Relaxed point defects in ScAlTiO5 (Pnma)

Each is one defect in a periodic cell, named by the atoms that it adds and removes. Nearby atoms may have rearranged, and its site needn't be the most stable one. Unless it was free, the lattice is the bulk crystal's, which may come from another functional.

Be in place of one Al atom (Al11BeO60Sc12Ti12, charge +1), loosely relaxed in r2SCAN:
96
Lattice="0 0 9.7353 10.0529 0 0 0 11.094 0" pbc="T T T"
O 2.623 6.468 0.337
O 2.622 10.228 0.345
O 2.575 2.817 0.4
O 4.543 4.58 0.489
Sc 7.523 6.466 0.483
Sc 7.556 10.196 0.486
O 0.675 0.949 0.613
Sc 7.518 2.701 0.575
O 0.674 4.645 0.611
O 0.687 8.316 0.608
O 4.443 8.34 0.624
O 4.425 1.065 0.778
Al 4.444 6.514 1.028
Al 4.472 10.126 1.03
Ti 0.567 2.796 1.222
Al 4.307 2.916 1.211
Ti 0.564 6.482 1.216
Ti 0.582 10.182 1.204
O 6.135 6.463 1.924
O 6.156 10.189 1.928
O 8.913 2.79 2.041
O 6.071 2.866 1.964
O 8.923 6.483 2.01
O 8.951 10.161 2.013
O 3.905 6.433 2.829
O 3.912 10.235 2.814
O 1.112 2.779 2.924
O 3.864 2.9 2.942
O 1.118 6.482 2.911
O 1.128 10.181 2.907
Ti 5.604 6.482 3.641
Ti 5.607 10.185 3.637
Ti 5.618 2.789 3.703
Al 9.472 2.776 3.848
Al 9.47 6.486 3.827
Al 9.483 10.182 3.83
O 5.67 0.941 4.247
O 9.466 4.63 4.25
O 5.674 8.324 4.221
O 9.475 8.333 4.245
O 9.463 0.934 4.263
O 5.671 4.636 4.289
Sc 2.462 2.782 4.423
Sc 2.495 6.482 4.368
Sc 2.496 10.177 4.359
O 7.558 2.778 4.513
O 7.581 6.482 4.479
O 7.577 10.184 4.484
O 2.472 0.926 5.232
O 2.476 8.327 5.218
O 2.487 4.641 5.267
Sc 7.569 8.335 5.341
Sc 7.558 0.916 5.388
Sc 7.569 4.646 5.355
O 4.393 10.161 5.417
O 0.57 2.79 5.483
O 4.39 2.769 5.517
O 0.582 6.477 5.466
O 4.389 6.485 5.465
O 0.59 10.177 5.482
Al 0.575 0.928 5.918
Al 0.568 4.642 5.887
Al 0.59 8.327 5.891
Ti 4.446 4.626 6.038
Ti 4.432 0.888 6.069
Ti 4.459 8.335 6.064
O 8.943 0.926 6.834
O 8.934 4.625 6.818
O 8.942 8.325 6.807
O 6.117 0.854 6.907
O 6.157 4.672 6.879
O 6.159 8.382 6.868
O 3.858 0.61 7.736
O 1.155 1.016 7.703
O 1.14 4.64 7.696
O 1.141 8.28 7.704
O 3.953 4.593 7.779
O 3.924 8.358 7.772
Be 5.432 0.497 8.336
Ti 9.522 4.616 8.505
Ti 9.5 8.317 8.504
Ti 9.481 0.94 8.553
Al 5.612 4.892 8.617
Al 5.629 8.39 8.677
O 9.375 6.447 9.128
O 5.602 6.588 9.102
O 9.487 10.145 9.103
O 5.594 10.213 9.137
Sc 2.513 0.965 9.18
O 9.432 2.833 9.152
Sc 2.534 4.644 9.206
Sc 2.549 8.347 9.23
O 7.295 4.531 9.365
O 7.504 8.335 9.364
O 7.811 0.928 9.493
O 5.305 1.756 9.484

Be in place of one Al atom (Al11BeO60Sc12Ti12, charge +3), loosely relaxed in r2SCAN:
96
Lattice="0 0 9.7353 10.0529 0 0 0 11.094 0" pbc="T T T"
O 2.622 6.448 0.333
O 2.658 10.237 0.333
O 4.439 1.181 0.467
O 2.517 2.819 0.466
O 4.535 4.534 0.452
Sc 7.533 6.449 0.496
O 0.626 0.938 0.648
Sc 7.584 2.739 0.611
O 0.646 4.633 0.614
O 0.682 8.325 0.615
O 4.439 8.327 0.624
Sc 7.563 10.137 0.552
Al 4.44 6.516 1.028
Al 4.463 10.079 1.025
Ti 0.561 6.477 1.228
Ti 0.567 10.155 1.244
Ti 0.578 2.814 1.264
Al 4.225 2.962 1.262
O 6.013 2.768 1.872
O 6.13 6.473 1.915
O 6.117 10.279 1.922
O 8.926 6.474 2.019
O 8.913 2.791 2.074
O 8.944 10.153 2.05
O 3.904 6.428 2.825
O 3.908 10.265 2.819
O 1.121 6.475 2.916
O 1.141 10.186 2.928
O 1.122 2.768 2.96
O 3.859 2.81 2.966
Ti 5.605 6.485 3.629
Ti 5.598 10.172 3.649
Ti 5.647 2.8 3.676
Al 9.479 6.481 3.839
Al 9.49 2.777 3.872
Al 9.497 10.164 3.856
O 5.683 4.624 4.237
O 5.663 8.338 4.213
O 5.653 0.942 4.314
O 9.474 0.927 4.279
O 9.475 4.62 4.273
O 9.487 8.328 4.266
Sc 2.497 6.475 4.37
Sc 2.504 10.186 4.4
Sc 2.472 2.767 4.471
O 7.55 2.765 4.479
O 7.579 6.479 4.478
O 7.573 10.176 4.464
O 2.493 8.33 5.227
Sc 7.598 0.899 5.336
O 2.5 4.623 5.271
Sc 7.572 4.643 5.348
Sc 7.571 8.326 5.344
O 2.549 0.928 5.381
O 0.578 2.764 5.507
O 4.455 2.771 5.478
O 0.594 6.472 5.484
O 4.406 6.479 5.454
O 0.604 10.183 5.491
O 4.397 10.181 5.466
Al 0.571 0.915 5.939
Al 0.57 4.636 5.896
Al 0.593 8.319 5.907
Ti 4.533 0.921 6.009
Ti 4.45 4.641 6.035
Ti 4.461 8.32 6.075
O 8.923 0.926 6.842
O 8.925 4.604 6.825
O 8.936 8.341 6.82
O 6.136 0.708 6.894
O 6.159 4.623 6.875
O 6.165 8.337 6.867
O 1.129 0.938 7.732
O 1.124 4.585 7.702
O 1.133 8.31 7.719
O 3.938 4.665 7.76
O 3.928 8.364 7.78
O 3.921 1.425 7.907
Be 6.207 0.39 8.441
Ti 9.459 0.923 8.547
Ti 9.505 4.601 8.506
Ti 9.487 8.31 8.511
Al 5.614 4.892 8.601
Al 5.643 8.358 8.668
O 4.993 1.588 8.883
O 9.377 6.436 9.111
O 5.611 6.574 9.112
O 5.645 10.168 9.118
O 9.419 10.177 9.14
O 9.398 2.774 9.175
Sc 2.518 4.64 9.188
Sc 2.541 8.325 9.228
O 7.495 0.92 9.318
Sc 2.379 0.96 9.272
O 7.299 4.508 9.38
O 7.522 8.321 9.4

Be in place of one Al atom (Al11BeO60Sc12Ti12, atomic moments summing to 0.9 μB), loosely relaxed in r2SCAN:
96
Lattice="0 0 9.7353 10.0529 0 0 0 11.094 0" pbc="T T T"
O 2.522 2.806 0.353
O 2.589 6.475 0.373
O 2.513 10.133 0.368
Sc 7.541 2.771 0.533
Sc 7.555 6.47 0.52
Sc 7.453 10.184 0.465
O 0.642 0.922 0.613
O 0.644 4.637 0.605
O 4.474 4.578 0.6
O 0.639 8.311 0.585
O 4.25 0.93 0.793
O 4.337 8.323 0.823
Al 4.44 2.723 1.045
Al 4.456 6.403 1.064
Al 4.36 10.243 1.117
Ti 0.596 2.775 1.202
Ti 0.584 6.476 1.21
Ti 0.551 10.167 1.197
O 6.133 2.721 1.943
O 8.941 2.784 2.021
O 6.152 6.473 1.955
O 8.943 6.482 2.025
O 8.894 10.152 1.987
O 6.133 10.28 1.98
O 1.13 2.787 2.909
O 3.901 2.848 2.863
O 3.909 6.42 2.852
O 1.133 6.495 2.913
O 3.883 10.136 2.907
O 1.099 10.157 2.905
Ti 5.582 2.776 3.657
Ti 5.607 6.471 3.668
Ti 5.596 10.198 3.675
Al 9.485 2.789 3.823
Al 9.489 6.478 3.83
Al 9.464 10.177 3.808
O 9.481 0.931 4.229
O 9.488 4.639 4.249
O 5.67 8.325 4.248
O 9.476 8.326 4.237
O 5.679 0.94 4.251
O 5.687 4.627 4.269
Sc 2.498 2.788 4.381
Sc 2.5 6.468 4.378
Sc 2.478 10.183 4.389
O 7.603 2.793 4.478
O 7.589 6.473 4.482
O 7.589 10.18 4.488
O 2.447 0.936 5.197
O 2.49 8.322 5.25
Sc 7.579 0.95 5.323
O 2.467 4.637 5.25
Sc 7.582 8.327 5.319
Sc 7.572 4.627 5.352
O 0.577 2.785 5.472
O 4.375 2.793 5.486
O 0.586 6.485 5.477
O 4.392 6.473 5.462
O 0.576 10.17 5.475
O 4.392 10.175 5.521
Al 0.587 0.934 5.882
Al 0.587 4.63 5.899
Al 0.579 8.329 5.897
Ti 4.473 4.623 6.083
Ti 4.433 8.323 6.057
Ti 4.446 0.937 6.152
O 8.939 0.94 6.795
O 8.941 4.622 6.819
O 6.182 8.312 6.828
O 8.941 8.314 6.804
O 6.194 1.101 6.87
O 6.17 4.645 6.898
O 1.126 0.929 7.702
O 3.777 0.886 7.716
O 1.133 4.624 7.71
O 1.138 8.334 7.699
O 3.93 4.643 7.791
O 3.96 8.181 7.792
Be 6.222 1.483 8.371
Ti 9.529 0.923 8.494
Ti 9.494 4.62 8.521
Ti 9.491 8.326 8.511
Al 5.719 8.181 8.558
Al 5.623 4.611 8.709
O 5.679 2.777 9.071
O 9.41 2.772 9.124
O 9.42 6.471 9.116
O 9.388 10.175 9.111
Sc 2.538 4.626 9.23
O 5.607 6.472 9.166
Sc 2.533 8.319 9.214
Sc 2.587 0.919 9.286
O 7.46 0.933 9.268
O 7.527 8.303 9.322
O 5.435 9.805 9.333
O 7.509 4.629 9.405

Be in place of one Al atom (Al11BeO60Sc12Ti12, charge +2, atomic moments summing to 0.9 μB), loosely relaxed in r2SCAN:
96
Lattice="0 0 9.7353 10.0529 0 0 0 11.094 0" pbc="T T T"
O 2.595 6.455 0.317
O 2.688 10.254 0.328
O 2.59 2.802 0.432
O 4.53 4.607 0.487
Sc 7.531 6.479 0.495
Sc 7.533 10.19 0.491
O 0.666 0.947 0.606
O 4.594 1.309 0.588
Sc 7.574 2.775 0.622
O 0.678 4.635 0.618
O 0.69 8.337 0.603
O 4.412 8.273 0.644
Al 4.432 6.486 1.037
Al 4.439 9.995 1.052
Ti 0.59 2.793 1.243
Ti 0.574 6.488 1.211
Ti 0.549 10.184 1.208
Al 4.252 3.06 1.317
O 6.051 2.925 1.95
O 6.131 6.442 1.921
O 6.102 10.258 1.901
O 8.93 6.472 2.007
O 8.926 10.152 2.01
O 8.938 2.803 2.073
O 3.9 6.39 2.83
O 3.896 10.203 2.807
O 1.134 2.761 2.943
O 1.12 6.496 2.907
O 1.112 10.192 2.902
O 3.861 2.894 2.996
Ti 5.603 6.473 3.638
Ti 5.598 10.181 3.64
Ti 5.655 2.793 3.719
Al 9.472 6.484 3.821
Al 9.473 10.17 3.828
Al 9.489 2.775 3.868
O 5.662 0.938 4.235
O 5.663 8.321 4.201
O 9.471 8.328 4.246
O 9.458 0.928 4.271
O 5.673 4.631 4.296
O 9.473 4.626 4.259
Sc 2.491 6.47 4.37
Sc 2.476 10.165 4.355
Sc 2.459 2.775 4.465
O 7.55 2.774 4.51
O 7.577 6.479 4.47
O 7.565 10.175 4.455
O 2.472 8.32 5.218
O 2.477 0.91 5.257
O 2.492 4.634 5.286
Sc 7.561 8.33 5.333
Sc 7.558 0.897 5.37
Sc 7.575 4.65 5.356
O 4.375 10.153 5.394
O 0.565 2.784 5.495
O 4.415 2.755 5.528
O 0.582 6.473 5.467
O 4.387 6.477 5.464
O 0.574 10.172 5.48
Al 0.557 0.918 5.918
Al 0.564 4.645 5.896
Al 0.581 8.32 5.893
Ti 4.427 0.881 6.039
Ti 4.45 4.622 6.037
Ti 4.444 8.325 6.051
O 8.919 0.949 6.84
O 8.933 4.627 6.824
O 8.93 8.315 6.807
O 6.124 0.687 6.852
O 6.163 4.691 6.872
O 6.15 8.37 6.852
O 3.881 0.669 7.746
O 1.125 0.999 7.705
O 1.137 4.634 7.698
O 1.127 8.3 7.703
O 3.974 4.551 7.789
O 3.921 8.334 7.767
Be 5.44 0.329 8.237
Ti 9.514 4.622 8.508
Ti 9.485 8.324 8.503
Ti 9.45 0.955 8.554
Al 5.632 4.9 8.598
Al 5.635 8.35 8.644
Sc 2.476 0.958 9.146
O 9.383 6.451 9.128
O 5.611 6.578 9.093
O 5.554 10.146 9.149
O 9.447 10.168 9.108
O 9.431 2.834 9.172
Sc 2.524 4.64 9.184
Sc 2.535 8.34 9.214
O 5.511 1.652 9.366
O 7.31 4.55 9.365
O 7.502 8.336 9.363
O 7.747 0.966 9.522

Be in place of one Al atom (Al23BeO120Sc24Ti24, charge -1), loosely relaxed in r2SCAN:
192
Lattice="-10.0529 0 9.7353 10.0529 0 9.7353 0 11.094 9.7353" pbc="T T T"
Al -0.582 2.771 3.84
O -0.585 0.923 4.248
O 2.444 0.924 5.2
Sc -2.495 0.922 5.356
O 0.57 2.773 5.483
Al 0.582 0.92 5.901
Al 0.582 4.62 5.905
Ti 4.448 0.937 6.151
O -1.126 0.924 6.813
O -1.117 4.621 6.82
O -3.899 0.921 6.887
O 1.112 0.913 7.717
O 3.76 0.976 7.707
O 1.126 4.627 7.714
O -6.137 0.92 7.789
Be 6.172 1.39 8.403
Ti -0.543 0.919 8.513
Ti -0.565 4.621 8.526
Ti -0.581 8.326 8.531
Al -4.437 0.919 8.704
Al -4.439 4.621 8.707
O 5.654 2.743 9.099
O -4.449 2.772 9.12
O -0.64 2.771 9.122
O -0.642 6.469 9.126
Sc -7.511 0.909 9.249
O 7.54 0.992 9.24
Sc 2.533 4.621 9.237
Sc 2.583 0.912 9.295
O -2.568 0.92 9.377
O -2.556 4.621 9.373
O -7.495 2.764 10.106
O 2.513 2.801 10.095
O 2.564 6.464 10.109
Sc -2.527 2.767 10.23
Sc -2.532 6.475 10.23
O -9.408 0.921 10.337
Sc 7.536 2.779 10.255
O 0.633 4.631 10.342
O 4.467 4.585 10.333
O 0.631 8.321 10.343
O -5.602 0.92 10.352
O 0.642 0.92 10.356
O -5.608 4.617 10.352
O 4.218 0.918 10.56
Al 4.438 2.713 10.772
Al -5.604 2.769 10.771
Al 4.447 6.452 10.768
Ti 0.582 2.77 10.938
Ti 0.561 6.469 10.95
Ti 0.513 10.168 10.95
O 6.137 2.709 11.684
O -3.911 2.778 11.682
O -1.121 2.779 11.748
O -3.912 6.469 11.693
O 6.141 6.457 11.688
O -1.16 10.187 11.729
O 8.932 2.766 11.763
O -1.128 6.466 11.76
O -6.155 2.772 12.578
O 1.123 2.778 12.648
O 3.899 2.852 12.602
O -6.157 6.442 12.599
O 3.9 6.46 12.582
O 1.097 10.161 12.648
O -8.934 2.777 12.655
O 1.117 6.477 12.654
Ti -4.465 2.764 13.388
Ti 5.581 2.774 13.39
Ti -4.462 6.466 13.396
Ti 5.59 6.475 13.394
Ti -4.472 10.166 13.377
Al -0.575 2.779 13.552
Al -0.583 6.474 13.571
Al -0.601 10.171 13.557
O -4.357 0.925 13.959
O -0.568 0.925 13.972
O 5.649 0.925 13.999
O -4.377 4.619 13.999
O -0.572 4.626 13.989
O 5.676 4.625 13.999
O 9.472 4.622 13.991
O -4.38 8.314 13.997
O -0.587 8.321 13.982
O 5.67 8.322 13.997
Sc -7.557 2.769 14.115
Sc 2.493 2.782 14.115
Sc -7.562 6.466 14.125
Sc 2.495 6.479 14.115
Sc 2.487 10.177 14.108
O -2.454 2.781 14.216
O 7.581 2.773 14.237
O -2.467 6.468 14.242
O 7.583 6.473 14.241
O -2.47 10.169 14.24
O 2.474 0.922 14.954
O -7.589 4.621 14.978
O 2.47 4.63 14.977
O -7.585 8.315 14.982
O 2.467 8.326 14.969
Sc -2.479 0.936 15.065
Sc -2.49 4.618 15.092
Sc 7.562 4.621 15.095
Sc -2.494 8.322 15.093
Sc 7.557 8.324 15.1
O -5.674 2.778 15.199
O 0.587 2.776 15.211
O 4.381 2.778 15.226
O -9.478 6.47 15.223
O -5.668 6.466 15.222
O 0.577 6.476 15.217
O 4.386 6.476 15.212
O -5.675 10.164 15.23
O 0.57 10.167 15.215
O 4.393 10.179 15.231
Al 0.594 0.924 15.621
Al 0.585 4.626 15.636
Al 0.581 8.325 15.636
Ti 4.462 0.92 15.819
Ti -5.586 4.61 15.817
Ti 4.465 4.629 15.822
Ti -5.589 8.316 15.824
Ti 4.464 8.333 15.83
O -1.096 0.929 16.528
O -3.861 1.093 16.602
O -3.892 4.611 16.628
O -1.112 4.614 16.553
O 6.156 4.626 16.628
O -3.898 8.315 16.628
O -1.119 8.319 16.551
O 6.15 8.321 16.635
O 8.937 8.322 16.554
O 1.153 0.929 17.434
O 1.133 4.628 17.45
O -6.137 4.605 17.52
O 3.914 4.631 17.526
O -8.929 8.323 17.458
O -6.142 8.307 17.527
O 1.122 8.31 17.45
O 3.897 8.283 17.526
Ti -0.538 0.932 18.235
Ti -0.558 4.622 18.257
Ti -0.563 8.318 18.256
Al -4.442 4.606 18.443
Al -4.444 8.313 18.442
Al 5.583 8.308 18.461
O 9.394 10.185 18.84
O -0.615 2.782 18.865
O -4.446 6.46 18.859
O -0.648 6.465 18.861
O 5.611 6.469 18.87
O 5.584 10.082 18.94
O -4.449 10.162 18.857
O -0.643 10.162 18.86
Sc 2.534 4.613 18.983
Sc -7.523 8.318 18.984
Sc 2.528 8.297 18.994
O -2.549 4.615 19.119
O -2.561 8.316 19.108
O 7.53 8.314 19.104
O 2.501 10.127 19.827
O -7.488 10.161 19.834
O 2.535 6.445 19.854
Sc 7.42 10.221 19.862
Sc -2.533 6.47 19.965
Sc -2.529 10.168 19.967
O 0.641 4.615 20.086
O -5.601 8.309 20.088
O 0.624 8.301 20.083
O 4.393 8.283 20.124
Al 4.432 6.459 20.524
Al -5.609 10.16 20.506
Al 4.452 10.194 20.485
Ti 0.577 2.767 20.685
Ti 0.563 6.463 20.694
Ti 0.581 10.164 20.675
O -3.913 10.157 21.422
O 6.161 10.239 21.436
O -1.132 6.46 21.497
O -1.126 10.16 21.488
O 3.9 10.087 22.332
O -6.156 10.165 22.32
O 1.114 6.475 22.398
O 1.119 10.16 22.386
Ti -4.464 10.179 23.127
Al -0.585 6.472 23.31
Al -0.579 10.164 23.294
O -0.581 8.318 23.727
Sc 2.496 10.157 23.846
O -2.464 10.167 23.974
O 0.584 10.167 24.948
Al 0.582 8.32 25.383
